Relaxed point defects in Sn2O3 (R-3)

Each is one defect in a periodic cell, named by the atoms that it adds and removes. Nearby atoms may have rearranged, and its site needn't be the most stable one. Unless it was free, the lattice is the bulk crystal's, which may come from another functional.

One interstitial Sn atom (O36Sn25, charge +3, atomic moments summing to 0.8 μB), loosely relaxed in r2SCAN+rVV10:
61
Lattice="5.3141 -9.2043 0 -2.657 -7.6702 6.867 -7.9711 -1.534 -6.867" pbc="T T T"
O -6.165 -4.442 -5.803
O -3.591 -9.192 -5.733
Sn -2.571 -10.791 -4.661
Sn -5.35 -6.068 -4.681
Sn -5.31 -9.151 -2.374
Sn -2.529 -13.759 -2.339
Sn 0.048 -9.238 -2.308
Sn -2.656 -4.571 -2.297
O -1.638 -12.222 -1.263
O -4.397 -10.858 -1.333
O -7.224 -9.159 -1.32
O -4.489 -16.673 -1.242
O -4.596 -13.942 -1.25
O -7.1 -12.215 -1.236
O 3.478 -9.257 -1.172
O -1.835 -9.192 -1.241
O -4.367 -7.589 -1.206
O 0.975 -7.577 -1.22
O -7.012 -6.157 -1.22
O 0.736 -4.567 -1.206
O 0.949 -10.822 -1.146
O -1.84 -5.986 -0.848
O -4.233 -4.608 -0.816
O -1.859 -3.22 -0.802
Sn -5.351 -12.259 -0.163
Sn -2.685 -10.769 -0.187
Sn -7.985 -7.643 -0.158
Sn -7.96 -10.682 -0.15
Sn 2.705 -7.675 -0.095
Sn -0.028 -12.23 0.015
Sn 2.627 -10.683 0.05
Sn -2.659 -7.757 -0.037
Sn -5.341 -6.211 -0.01
Sn 0.091 -6.165 -0.027
Sn 0.06 -3.051 0.033
Sn -5.316 -15.319 0.278
O -3.574 -12.31 0.864
O -6.221 -10.756 0.936
O -8.869 -9.164 0.888
O -0.83 -13.826 1.047
O -1.023 -10.786 1.037
O -3.502 -9.305 0.995
O -6.298 -7.687 1.013
O -0.89 -7.638 1.036
O 1.886 -6.124 0.961
Sn -2.633 -4.631 1.021
O -3.501 -15.407 1.092
O -6.12 -13.703 1.131
O 4.405 -10.781 1.087
O 1.831 -9.117 1.074
O -3.692 -6.449 1.209
O -0.509 -4.632 1.23
O 1.607 -12.006 1.266
Sn -5.311 -9.245 2.115
Sn -2.631 -13.74 2.158
Sn -0.024 -9.235 2.165
Sn 2.599 -13.804 4.111
Sn -0.184 -12.141 4.518
Sn -2.722 -7.827 4.541
O -1.771 -9.34 5.619
O 1.063 -13.855 5.661

One interstitial Sn atom (O36Sn25, charge -1, atomic moments summing to 0.6 μB), loosely relaxed in r2SCAN+rVV10:
61
Lattice="5.3141 -9.2043 0 -2.657 -7.6702 6.867 -7.9711 -1.534 -6.867" pbc="T T T"
O -6.19 -4.572 -5.877
O -3.55 -9.143 -5.774
Sn -2.639 -10.76 -4.646
Sn -5.262 -6.136 -4.579
Sn -5.315 -3.099 -3.425
Sn -2.62 -13.844 -2.295
Sn -5.272 -9.192 -2.277
Sn -0.02 -9.244 -2.294
Sn -2.642 -4.588 -2.231
O -7.017 -12.228 -1.211
O -7.154 -9.18 -1.205
O 0.788 -4.615 -1.193
O -4.503 -13.801 -1.122
O -1.669 -12.247 -1.072
O -4.381 -10.804 -1.142
O -1.832 -9.233 -1.137
O 3.469 -9.216 -1.098
O -9.704 -7.611 -1.147
O -4.38 -7.613 -1.122
O 0.946 -7.646 -1.108
O -7.011 -6.199 -1.136
O -1.742 -6.216 -1.109
O -1.755 -3.006 -1.1
O 0.901 -10.783 -0.983
O -4.463 -4.563 -1.032
Sn -7.972 -10.752 -0.161
Sn -5.307 -15.334 -0.022
Sn -5.305 -12.273 -0.017
Sn -2.644 -10.762 -0.004
Sn -7.97 -7.678 -0.039
Sn -2.644 -7.7 0.001
Sn 2.663 -7.667 0.02
Sn 0.013 -6.161 -0.032
Sn -5.294 -6.148 0.013
Sn 0.012 -3.087 -0.044
Sn 2.668 -10.738 0.051
Sn 0.023 -12.281 0.156
O -8.8 -9.256 1.012
O -3.568 -15.418 1.097
O -6.115 -13.801 1.121
O -3.567 -12.231 1.12
O -6.272 -10.786 1.053
O 4.435 -10.818 1.107
O -3.453 -9.234 1.099
O -6.251 -7.631 1.109
O -0.912 -7.627 1.128
O -3.563 -6.218 1.124
O 1.73 -6.183 1.097
O -0.789 -4.615 1.095
O -0.796 -13.857 1.187
O 1.784 -12.215 1.224
O -0.939 -10.808 1.202
O 1.891 -9.207 1.193
Sn -2.679 -13.845 2.255
Sn -5.334 -9.196 2.268
Sn 0.024 -9.191 2.252
Sn -2.577 -4.661 2.256
Sn -0.01 -12.307 4.602
Sn -2.719 -7.645 4.603
O -1.763 -9.285 5.642
O 0.927 -13.873 5.726

One interstitial Sn atom (O36Sn25, charge -3, atomic moments summing to 0.5 μB), relaxed in r2SCAN+rVV10:
61
Lattice="5.3141 -9.2043 0 -2.657 -7.6702 6.867 -7.9711 -1.534 -6.867" pbc="T T T"
O -6.172 -4.596 -5.923
O -3.531 -9.149 -5.799
Sn -2.57 -10.825 -4.552
Sn -5.24 -6.086 -4.532
Sn -5.261 -3.123 -3.447
Sn -2.556 -13.802 -2.351
Sn -2.676 -4.566 -2.384
Sn -0.037 -9.314 -2.349
Sn -5.234 -9.199 -2.299
O -7.005 -12.226 -1.241
O -4.348 -10.818 -1.151
O -7.146 -9.186 -1.242
O -9.691 -7.605 -1.178
O 0.811 -4.639 -1.228
O -4.497 -13.812 -1.133
O -1.812 -9.268 -1.116
O 3.485 -9.219 -1.115
O 0.965 -7.687 -1.121
O -4.363 -7.649 -1.106
O -1.726 -6.259 -1.099
O -6.994 -6.194 -1.142
O -1.743 -3.016 -1.144
O -1.702 -12.285 -1
O 0.907 -10.792 -0.977
O -4.448 -4.6 -1.022
Sn -7.959 -10.75 -0.174
Sn -7.954 -7.675 -0.061
Sn 0.032 -6.192 -0.06
Sn 0.024 -3.104 -0.084
Sn -5.302 -15.341 -0.029
Sn -5.291 -12.286 -0.038
Sn -2.634 -10.774 0.033
Sn 2.695 -10.757 0.032
Sn -2.616 -7.718 0.011
Sn 2.681 -7.673 0.019
Sn -5.278 -6.172 0.027
Sn 0.038 -12.31 0.142
O -6.231 -10.769 0.985
O -8.796 -9.25 0.973
O -3.558 -15.417 1.088
O -6.116 -13.8 1.102
O -3.424 -9.242 1.126
O -6.244 -7.655 1.11
O -0.875 -7.648 1.148
O -3.539 -6.24 1.147
O 1.744 -6.187 1.079
O -0.769 -4.637 1.068
O -0.85 -1.635 1.091
O -0.769 -13.871 1.214
O -3.578 -12.234 1.151
O 1.803 -12.232 1.217
O -0.907 -10.832 1.218
O 1.913 -9.229 1.185
Sn -2.537 -4.668 2.248
Sn -2.687 -13.864 2.286
Sn -5.364 -9.237 2.325
Sn 0.058 -9.209 2.253
Sn 0.015 -12.319 4.581
Sn -2.713 -7.642 4.578
O -1.74 -9.293 5.601
O 0.935 -13.884 5.692

One interstitial Sn atom (O36Sn25, charge -5, atomic moments summing to 0.6 μB), loosely relaxed in r2SCAN+rVV10:
61
Lattice="5.3141 -9.2043 0 -2.657 -7.6702 6.867 -7.9711 -1.534 -6.867" pbc="T T T"
O -6.185 -4.558 -5.916
O -3.524 -9.11 -5.786
Sn -2.567 -10.773 -4.605
Sn -5.167 -6.002 -4.347
Sn -5.277 -3.068 -3.459
Sn -2.792 -4.476 -2.844
Sn -2.53 -13.773 -2.369
Sn -0.023 -9.265 -2.358
Sn -5.241 -9.186 -2.269
O -7.035 -12.196 -1.271
O -7.179 -9.164 -1.278
O -4.565 -13.788 -1.191
O -4.337 -10.818 -1.155
O 1.011 -7.72 -1.155
O -9.694 -7.561 -1.217
O -6.995 -6.144 -1.193
O 0.832 -4.658 -1.206
O -1.807 -9.32 -1.101
O -4.368 -7.687 -1.071
O -1.639 -6.405 -1.102
O -1.714 -2.984 -1.09
O -1.743 -12.301 -0.978
O 0.928 -10.765 -0.96
O 3.544 -9.224 -1.047
O -4.457 -4.62 -1.01
Sn -5.324 -15.313 -0.065
Sn -5.323 -12.269 -0.059
Sn -7.968 -10.72 -0.144
Sn -7.951 -7.623 -0.102
Sn 0.046 -6.232 -0.057
Sn 0.025 -3.119 -0.073
Sn -2.595 -7.754 0.027
Sn 2.684 -7.691 0.037
Sn -5.27 -6.175 0.041
Sn 0.049 -12.328 0.094
Sn -2.643 -10.786 0.073
Sn 2.715 -10.784 0.06
O -8.867 -9.172 0.911
O -3.577 -15.364 1.039
O -6.233 -10.75 0.958
O -6.155 -13.789 1.054
O -3.596 -12.285 1.123
O -6.305 -7.585 1.067
O 1.719 -6.271 1.079
O -0.761 -4.663 1.08
O -0.775 -13.862 1.225
O 1.795 -12.235 1.25
O -0.892 -10.877 1.222
O -3.343 -9.261 1.185
O 1.94 -9.253 1.214
O -0.84 -7.701 1.186
O -3.517 -6.257 1.155
O -0.831 -1.634 1.151
Sn -2.534 -4.687 2.225
Sn -2.687 -13.87 2.274
Sn 0.061 -9.257 2.264
Sn -5.349 -9.354 2.679
Sn 0.002 -12.312 4.589
Sn -2.721 -7.664 4.571
O -1.747 -9.284 5.606
O 0.916 -13.912 5.666

One interstitial O atom (O37Sn24, charge +2), loosely relaxed in r2SCAN+rVV10:
61
Lattice="5.3141 -9.2043 0 -2.657 -7.6702 6.867 -7.9711 -1.534 -6.867" pbc="T T T"
O -3.497 -9.115 -5.843
O -6.213 -4.507 -5.788
Sn -5.055 -5.918 -4.96
Sn -2.628 -10.753 -4.74
O -3.936 -5.143 -3.518
Sn -2.46 -13.785 -2.218
Sn -5.243 -8.985 -2.242
Sn -0.019 -9.145 -2.133
Sn -2.929 -4.744 -1.879
O -4.43 -13.793 -1.311
O -7.082 -12.248 -1.27
O -9.665 -7.647 -1.261
O -4.348 -10.684 -1.246
O -7.125 -9.163 -1.221
O 3.394 -9.204 -1.152
O -1.879 -3.111 -1.242
O -6.985 -6.187 -1.051
O -1.77 -6.177 -1.092
O 0.809 -4.626 -1.092
O -1.72 -12.178 -1.028
O 0.824 -10.783 -1.011
O -1.84 -9.111 -1.018
O 0.918 -7.55 -0.965
O -4.377 -7.472 -0.988
O -4.624 -4.568 -0.88
Sn -5.275 -12.231 -0.269
Sn -5.264 -15.36 -0.223
Sn -7.975 -10.729 -0.191
Sn -0.044 -3.065 -0.104
Sn -2.682 -10.676 0.013
Sn 2.593 -10.717 -0.013
Sn -7.971 -7.686 -0.049
Sn 2.698 -7.646 0.044
Sn 0.025 -6.088 0.116
Sn -0.078 -12.215 0.219
Sn -2.677 -7.634 0.154
Sn -5.381 -6.137 0.255
O -6.039 -13.803 0.871
O -6.263 -10.859 0.923
O -3.612 -15.39 1.006
O -3.664 -12.174 1.02
O -8.8 -9.25 0.986
O -0.937 -1.608 0.985
O -0.838 -4.531 1.099
O 1.738 -12.162 1.197
O -0.998 -10.716 1.244
O -3.54 -9.197 1.168
O 1.886 -9.16 1.179
O -6.301 -7.692 1.202
O -0.922 -7.51 1.232
O -3.572 -6.125 1.247
O -0.914 -13.782 1.299
O 1.863 -6.033 1.26
Sn -2.885 -13.777 2.203
Sn -5.413 -9.391 2.216
Sn 0.041 -9.155 2.314
Sn -2.611 -4.522 2.33
Sn -0.079 -12.327 4.538
Sn -2.754 -7.674 4.558
O -1.771 -9.318 5.625
O 0.888 -13.884 5.675

One interstitial O atom (O37Sn24, charge -2), loosely relaxed in r2SCAN+rVV10:
61
Lattice="5.3141 -9.2043 0 -2.657 -7.6702 6.867 -7.9711 -1.534 -6.867" pbc="T T T"
O -6.243 -4.556 -5.855
O -3.595 -9.094 -5.843
Sn -2.635 -10.655 -4.706
Sn -5.284 -6.098 -4.576
O -5.188 -4.437 -3.132
Sn -7.228 -4.463 -2.506
Sn -3.02 -4.49 -2.323
Sn -0.029 -9.333 -2.222
Sn -5.301 -9.123 -2.241
O 0.743 -4.577 -1.26
O -4.644 -13.785 -1.223
O -7.088 -12.149 -1.204
O -4.353 -10.765 -1.164
O -7.176 -9.149 -1.177
O 0.869 -7.676 -1.248
O -9.715 -7.586 -1.168
O -1.843 -6.244 -1.152
O -1.855 -9.218 -1.107
O 3.439 -9.174 -1.146
O -6.913 -6.128 -1.086
O -1.786 -2.932 -1.105
O -1.549 -12.178 -1.029
O 0.919 -10.801 -0.984
O -4.427 -7.591 -1.033
O -4.29 -4.559 -0.653
Sn -0.073 -6.146 -0.164
Sn -5.351 -15.27 -0.09
Sn -5.317 -12.265 -0.118
Sn -7.968 -7.602 -0.077
Sn 2.604 -7.628 -0.074
Sn -0.016 -3.064 -0.076
Sn -2.643 -10.758 -0.008
Sn -7.995 -10.709 -0.05
Sn -2.677 -7.681 0.033
Sn 2.687 -10.7 0.055
Sn -5.296 -6.126 0.179
Sn 0.053 -12.227 0.263
O 1.602 -6.224 0.946
O -6.225 -10.761 0.997
O -8.787 -9.159 1.045
O -0.837 -4.601 1.027
O -3.611 -15.384 1.06
O -6.117 -13.73 1.122
O -3.589 -12.214 1.074
O 4.459 -10.743 1.092
O -3.484 -9.244 1.128
O 1.874 -9.149 1.132
O -0.923 -7.609 1.094
O -0.956 -10.73 1.232
O -6.293 -7.625 1.168
O -0.84 -13.795 1.294
O -3.581 -6.302 1.304
O 1.791 -12.068 1.361
Sn -2.787 -13.811 2.24
Sn -5.336 -9.273 2.206
Sn 0.045 -9.098 2.246
Sn -2.548 -4.609 2.271
Sn -0.028 -12.219 4.579
Sn -2.7 -7.633 4.614
O 0.866 -13.844 5.656
O -1.755 -9.234 5.68

One interstitial O atom (O37Sn24, charge -4), loosely relaxed in r2SCAN+rVV10:
61
Lattice="5.3141 -9.2043 0 -2.657 -7.6702 6.867 -7.9711 -1.534 -6.867" pbc="T T T"
O -6.204 -4.391 -5.805
O -3.553 -9.142 -5.673
Sn -2.546 -10.748 -4.634
Sn -5.21 -5.339 -4.033
O -4.337 -3.477 -3.581
Sn -2.671 -4.623 -2.542
Sn -2.552 -13.772 -2.439
Sn -5.307 -9.156 -2.278
Sn 0.055 -9.188 -2.257
O -7.095 -12.204 -1.274
O -4.332 -10.84 -1.295
O -7.273 -9.125 -1.312
O -4.587 -13.864 -1.226
O -1.669 -12.225 -1.219
O -1.785 -9.227 -1.172
O -7.079 -6.146 -1.184
O -4.487 -16.786 -1.08
O 0.955 -10.775 -1.089
O -4.398 -7.68 -1.084
O 0.934 -7.684 -1.061
O -4.446 -4.68 -1.085
O -1.732 -3.003 -1.06
O 3.454 -9.17 -1.017
O -1.677 -6.318 -0.992
O 0.825 -4.647 -1.031
Sn -5.308 -12.284 -0.165
Sn -7.987 -10.694 -0.169
Sn 0.044 -12.327 -0.077
Sn -2.627 -10.763 -0.088
Sn -8.007 -7.605 -0.067
Sn 2.677 -10.767 0.04
Sn -5.328 -6.189 0.007
Sn 0.009 -3.084 0.024
Sn -5.383 -15.254 0.073
Sn -2.651 -7.745 0.058
Sn -0.003 -6.2 0.116
Sn 2.62 -7.677 0.168
O -6.173 -10.669 0.764
O -3.536 -12.266 0.96
O -8.789 -9.185 1.014
O -3.605 -15.367 1.109
O -0.812 -13.811 1.087
O -6.09 -13.651 1.116
O -0.889 -10.876 1.062
O 4.429 -10.776 1.144
O -3.367 -9.314 1.093
O -6.339 -7.582 1.064
O 1.73 -12.236 1.156
O 1.861 -9.297 1.224
O -0.933 -7.704 1.243
O -3.601 -6.246 1.156
O -0.809 -4.597 1.188
O 1.621 -6.352 1.267
Sn -2.666 -13.773 2.18
Sn -2.665 -4.641 2.231
Sn -0.036 -9.328 2.25
Sn -5.661 -9.627 2.526
Sn -0.065 -12.362 4.683
Sn -2.762 -7.611 4.656
O -1.804 -9.266 5.671
O 0.844 -13.896 5.837

One interstitial O atom (O37Sn24, charge +1, atomic moments summing to 0.8 μB), loosely relaxed in r2SCAN+rVV10:
61
Lattice="5.3141 -9.2043 0 -2.657 -7.6702 6.867 -7.9711 -1.534 -6.867" pbc="T T T"
O -3.533 -9.129 -5.843
O -6.176 -4.506 -5.788
Sn -2.638 -10.718 -4.707
Sn -5.071 -5.951 -4.724
O -3.422 -5.005 -3.654
Sn -2.537 -13.775 -2.226
Sn -0.04 -9.181 -2.158
Sn -5.274 -9.037 -2.234
Sn -2.828 -4.675 -1.855
O -4.471 -13.789 -1.275
O -7.076 -12.194 -1.283
O -4.368 -10.721 -1.221
O -7.162 -9.146 -1.217
O -9.692 -7.628 -1.233
O -1.812 -3.063 -1.178
O -1.728 -12.179 -1.056
O 3.402 -9.214 -1.139
O -7.02 -6.169 -1.068
O -1.76 -6.177 -1.059
O 0.773 -4.611 -1.109
O 0.854 -10.804 -1.035
O -1.858 -9.132 -1.034
O 0.881 -7.594 -1.032
O -4.392 -7.51 -1.005
O -4.608 -4.58 -0.96
Sn -5.317 -15.345 -0.186
Sn -5.315 -12.242 -0.2
Sn -7.98 -10.716 -0.155
Sn -2.696 -10.696 0.009
Sn 2.612 -10.723 0.008
Sn -7.991 -7.666 -0.041
Sn 2.658 -7.646 0.016
Sn 0.005 -3.063 -0.018
Sn -2.684 -7.647 0.134
Sn 0.031 -6.111 0.099
Sn -0.07 -12.229 0.168
Sn -5.381 -6.136 0.193
O -6.171 -13.803 0.848
O -6.248 -10.786 0.924
O -3.642 -15.38 1.024
O -3.657 -12.197 1.031
O 4.381 -10.802 1.047
O -8.809 -9.224 1.016
O -0.831 -4.555 1.122
O -0.9 -13.785 1.25
O 1.737 -12.195 1.171
O -0.99 -10.734 1.209
O -3.529 -9.206 1.17
O 1.862 -9.179 1.161
O -6.308 -7.659 1.186
O -0.936 -7.541 1.215
O -3.586 -6.133 1.215
O 1.813 -6.116 1.157
Sn -2.865 -13.783 2.218
Sn -5.408 -9.346 2.223
Sn 0.029 -9.166 2.297
Sn -2.618 -4.549 2.317
Sn -0.084 -12.298 4.572
Sn -2.748 -7.674 4.581
O 0.886 -13.919 5.624
O -1.785 -9.293 5.668

One interstitial O atom (O37Sn24, charge -1, atomic moments summing to 0.8 μB), loosely relaxed in r2SCAN+rVV10:
61
Lattice="5.3141 -9.2043 0 -2.657 -7.6702 6.867 -7.9711 -1.534 -6.867" pbc="T T T"
O -6.227 -4.545 -5.897
O -3.576 -9.09 -5.806
Sn -5.296 -6.057 -4.757
Sn -2.623 -10.687 -4.697
O -5.423 -4.845 -3.156
Sn -7.447 -4.57 -2.45
Sn -0.011 -9.24 -2.198
Sn -5.283 -9.08 -2.239
Sn -2.864 -4.587 -2.23
O -4.586 -13.792 -1.197
O -7.071 -12.17 -1.231
O -4.358 -10.739 -1.19
O -7.16 -9.133 -1.183
O 0.762 -4.588 -1.216
O -1.586 -12.19 -1.084
O -1.843 -9.175 -1.099
O 3.435 -9.159 -1.139
O -9.708 -7.596 -1.143
O 0.892 -7.611 -1.144
O -1.813 -6.198 -1.105
O -6.969 -6.147 -1.052
O -1.788 -2.959 -1.121
O 0.91 -10.769 -1.017
O -4.402 -7.566 -1.032
O -4.342 -4.553 -0.757
Sn -5.324 -15.282 -0.077
Sn -5.303 -12.25 -0.142
Sn -7.974 -10.702 -0.11
Sn -0.052 -6.111 -0.071
Sn -0.018 -3.04 -0.098
Sn -2.64 -10.745 -0.04
Sn 2.67 -10.693 0.029
Sn -7.967 -7.619 -0.025
Sn 2.632 -7.622 -0.015
Sn -2.669 -7.664 0.065
Sn 0.034 -12.225 0.189
Sn -5.301 -6.112 0.151
O -6.234 -10.781 0.987
O -8.773 -9.196 1.05
O -3.613 -15.389 1.101
O -6.116 -13.727 1.109
O -3.591 -12.196 1.053
O 4.45 -10.743 1.06
O -3.476 -9.239 1.124
O 1.877 -9.147 1.148
O -0.914 -7.578 1.133
O 1.656 -6.17 1.069
O -0.808 -4.556 1.069
O -0.955 -10.736 1.191
O -6.266 -7.625 1.17
O -0.834 -13.78 1.258
O 1.774 -12.082 1.295
O -3.575 -6.245 1.275
Sn -2.759 -13.783 2.224
Sn -5.332 -9.285 2.201
Sn 0.034 -9.139 2.25
Sn -2.573 -4.569 2.273
Sn -0.032 -12.25 4.573
Sn -2.706 -7.607 4.606
O -1.75 -9.233 5.65
O 0.867 -13.826 5.715

One interstitial O atom (O37Sn24, charge -3, atomic moments summing to 0.5 μB), loosely relaxed in r2SCAN+rVV10:
61
Lattice="5.3141 -9.2043 0 -2.657 -7.6702 6.867 -7.9711 -1.534 -6.867" pbc="T T T"
O -6.191 -4.387 -5.836
O -3.554 -9.136 -5.672
Sn -2.547 -10.764 -4.657
Sn -5.074 -5.427 -4.269
O -4.158 -3.601 -3.69
Sn -2.631 -4.627 -2.384
Sn -2.622 -13.792 -2.33
Sn -5.297 -9.135 -2.281
Sn 0.023 -9.175 -2.222
O -7.287 -9.102 -1.352
O -7.087 -12.226 -1.293
O -4.305 -10.848 -1.323
O -4.543 -13.851 -1.215
O -1.693 -12.24 -1.181
O -7.06 -6.145 -1.16
O -4.482 -16.772 -1.097
O 0.933 -10.784 -1.088
O -1.802 -9.217 -1.124
O -4.392 -7.667 -1.059
O -4.438 -4.679 -1.069
O -1.749 -2.998 -1.095
O 3.444 -9.164 -1.026
O 0.921 -7.672 -1.04
O 0.802 -4.658 -1.034
O -1.703 -6.314 -0.931
Sn -5.309 -12.25 -0.187
Sn -7.995 -10.686 -0.233
Sn 0.031 -12.326 -0.053
Sn -2.637 -10.765 -0.059
Sn -8.01 -7.611 -0.068
Sn 2.661 -10.754 0.03
Sn -5.321 -6.188 0.038
Sn 0.002 -3.087 0.008
Sn -5.378 -15.274 0.063
Sn -2.661 -7.748 0.118
Sn 2.619 -7.67 0.165
Sn -0.008 -6.202 0.152
O -6.172 -10.615 0.678
O -3.58 -12.255 0.989
O -8.786 -9.197 0.991
O -3.612 -15.359 1.104
O -0.818 -13.817 1.107
O -6.111 -13.634 1.094
O 1.733 -12.236 1.146
O -0.904 -10.877 1.086
O 4.419 -10.791 1.127
O -3.419 -9.325 1.126
O -6.341 -7.613 1.08
O 1.86 -9.289 1.225
O -3.615 -6.246 1.209
O -0.816 -4.581 1.19
O -0.935 -7.707 1.289
O 1.644 -6.325 1.265
Sn -2.68 -13.771 2.206
Sn -2.667 -4.627 2.246
Sn -0.017 -9.339 2.281
Sn -5.632 -9.555 2.421
Sn -2.777 -7.601 4.638
Sn -0.094 -12.376 4.662
O -1.819 -9.274 5.642
O 0.856 -13.881 5.835

Sn in place of one O atom (O35Sn25, charge +2), relaxed in r2SCAN+rVV10:
60
Lattice="5.3141 -9.2043 0 -2.657 -7.6702 6.867 -7.9711 -1.534 -6.867" pbc="T T T"
O -3.655 -9.111 -5.834
O -6.164 -4.383 -5.721
Sn -5.293 -6.31 -4.706
Sn -2.972 -10.616 -4.603
Sn -5.349 -3.177 -4.037
Sn -5.074 -9.238 -2.302
Sn -2.675 -13.794 -2.168
Sn -0.064 -9.181 -2.231
Sn -2.691 -4.533 -2.209
O -6.959 -9.136 -1.443
O 0.866 -10.806 -1.151
O -1.909 -9.203 -1.157
O 3.412 -9.201 -1.214
O -9.733 -7.645 -1.185
O -4.368 -7.579 -1.196
O 0.868 -7.547 -1.208
O -1.754 -6.12 -1.173
O -4.564 -4.565 -1.153
O -4.506 -13.764 -1.111
O -7.038 -12.173 -1.112
O -1.766 -12.194 -1.08
O -7.102 -6.21 -1.116
O 0.867 -4.513 -1.064
O -1.731 -2.985 -1.114
O -4.433 -10.769 -1.007
Sn -7.946 -10.555 -0.298
Sn -5.303 -15.358 -0.082
Sn 2.608 -10.72 -0.053
Sn -7.961 -7.769 -0.054
Sn 2.611 -7.653 -0.141
Sn -2.651 -7.625 -0.053
Sn -0.024 -6.069 -0.055
Sn -0.027 -12.261 0.047
Sn -5.337 -6.127 -0.05
Sn 0.004 -2.986 0.017
Sn -5.347 -12.269 0.067
Sn -2.667 -10.726 0.056
O 1.837 -9.162 1.047
O -3.602 -15.499 1.079
O -6.134 -13.861 1.104
O -0.841 -13.823 1.116
O 1.732 -12.194 1.102
O -0.925 -10.756 1.131
O 4.335 -10.716 1.107
O -3.436 -9.144 1.126
O -6.194 -7.623 1.071
O -0.921 -7.556 1.05
O -3.59 -6.166 1.054
O 1.718 -6.22 1.058
O -0.766 -4.538 1.123
O -3.615 -12.201 1.17
O -6.347 -10.779 1.218
Sn -2.686 -13.883 2.208
Sn -5.193 -9.068 2.239
Sn 0.017 -9.134 2.188
Sn -2.649 -4.594 2.194
Sn -2.743 -7.63 4.534
Sn -0.019 -12.216 4.598
O 0.92 -13.838 5.676
O -1.799 -9.242 5.656

Sn in place of one O atom (O35Sn25, charge +4), loosely relaxed in r2SCAN+rVV10:
60
Lattice="5.3141 -9.2043 0 -2.657 -7.6702 6.867 -7.9711 -1.534 -6.867" pbc="T T T"
O -3.628 -9.146 -5.895
O -6.164 -4.518 -5.73
Sn -0.908 -10.011 -4.681
Sn -5.263 -6.229 -4.678
Sn -3.827 -10.692 -4.541
Sn -2.63 -13.6 -2.319
Sn -2.633 -4.62 -2.225
Sn -5.142 -9.269 -2.137
Sn -0.105 -9.207 -2.02
O -7.106 -9.3 -1.283
O -9.711 -7.675 -1.273
O -6.935 -6.061 -1.326
O -6.951 -12.294 -1.157
O 3.415 -9.233 -1.249
O 0.855 -7.647 -1.18
O -1.69 -12.131 -1.107
O -4.336 -10.861 -1.064
O 0.882 -10.737 -1.12
O -1.921 -9.2 -1.116
O -4.395 -7.654 -1.074
O -1.742 -6.212 -1.079
O -4.464 -4.576 -1.085
O 0.823 -4.587 -1.093
O -1.652 -3.017 -1.148
O -4.336 -13.858 -1.036
Sn -7.859 -7.6 -0.514
Sn 2.648 -7.65 -0.199
Sn -5.317 -15.395 -0.132
Sn -7.877 -10.844 -0.096
Sn 2.672 -10.785 -0.114
Sn -5.25 -12.349 0.049
Sn 0.005 -12.274 0.038
Sn -5.286 -6.107 0
Sn -0.015 -6.107 0.026
Sn -2.633 -10.754 0.103
Sn -2.651 -7.652 0.076
Sn 0.035 -3.062 0.072
O -6.378 -7.642 0.956
O 1.768 -6.248 1.014
O -3.59 -15.781 1.096
O -6.057 -13.912 1.094
O -0.857 -13.823 1.11
O 1.741 -12.17 1.093
O -6.205 -10.803 1.073
O 4.299 -10.833 1.146
O -0.866 -10.75 1.135
O -0.868 -7.652 1.11
O -3.534 -12.246 1.205
O -3.457 -9.212 1.165
O 2.158 -9.193 1.219
O -3.612 -6.217 1.179
O -0.785 -4.591 1.175
Sn -2.637 -13.877 2.227
Sn -5.31 -9.193 2.174
Sn -2.654 -4.559 2.246
Sn 0.054 -9.194 2.269
Sn -2.704 -7.798 4.538
Sn -0.056 -12.254 4.571
O 0.948 -13.878 5.586
O -1.723 -9.177 5.881

Sn in place of one O atom (O35Sn25, charge -2), loosely relaxed in r2SCAN+rVV10:
60
Lattice="5.3141 -9.2043 0 -2.657 -7.6702 6.867 -7.9711 -1.534 -6.867" pbc="T T T"
O -6.236 -4.829 -5.858
O -3.647 -9.11 -5.661
Sn -5.286 -6.214 -4.634
Sn -5.892 -1.861 -4.4
Sn -3.422 -10.87 -4.335
Sn -0.02 -9.031 -2.289
Sn -2.683 -4.644 -2.288
Sn -2.62 -13.92 -2.162
Sn -5.39 -9.116 -2.203
O -4.372 -10.779 -1.167
O 0.883 -10.734 -1.194
O -1.845 -9.175 -1.178
O 3.491 -9.174 -1.165
O -1.707 -6.208 -1.162
O -4.536 -4.593 -1.18
O 0.785 -4.618 -1.212
O -1.748 -3.053 -1.198
O -4.492 -13.852 -1.138
O -7.015 -12.201 -1.132
O -1.754 -12.223 -1.142
O -7.127 -9.176 -1.051
O -4.35 -7.561 -1.127
O 0.993 -7.535 -1.122
O -9.666 -7.667 -0.928
O -7.091 -6.259 -0.95
Sn -0.007 -12.243 -0.07
Sn 2.639 -10.746 -0.143
Sn 0.009 -3.075 -0.059
Sn -5.254 -12.291 -0.046
Sn -2.656 -10.703 -0.043
Sn -2.633 -7.651 -0.004
Sn 2.688 -7.653 -0.006
Sn -5.29 -6.116 0.019
Sn 0.02 -6.114 -0.018
Sn -5.265 -15.361 0.089
Sn -7.939 -10.774 0.07
Sn -7.935 -7.746 0.366
O 1.727 -12.19 1.029
O 4.304 -10.871 1.031
O 1.858 -9.229 1.048
O -6.111 -13.799 1.112
O -0.751 -13.752 1.125
O -3.51 -12.199 1.078
O -6.028 -10.836 1.083
O -0.901 -10.769 1.064
O -3.391 -9.182 1.115
O -0.879 -7.612 1.087
O 1.715 -6.24 1.146
O -3.5 -6.11 1.068
O -0.835 -4.603 1.069
O -3.559 -15.209 1.209
O -6.006 -7.547 1.25
Sn 0.047 -9.213 2.181
Sn -2.642 -4.535 2.182
Sn -2.579 -13.698 2.265
Sn -5.274 -9.279 2.323
Sn 0.034 -12.264 4.658
Sn -2.579 -7.606 4.683
O -1.738 -9.294 5.679
O 0.975 -13.85 5.773
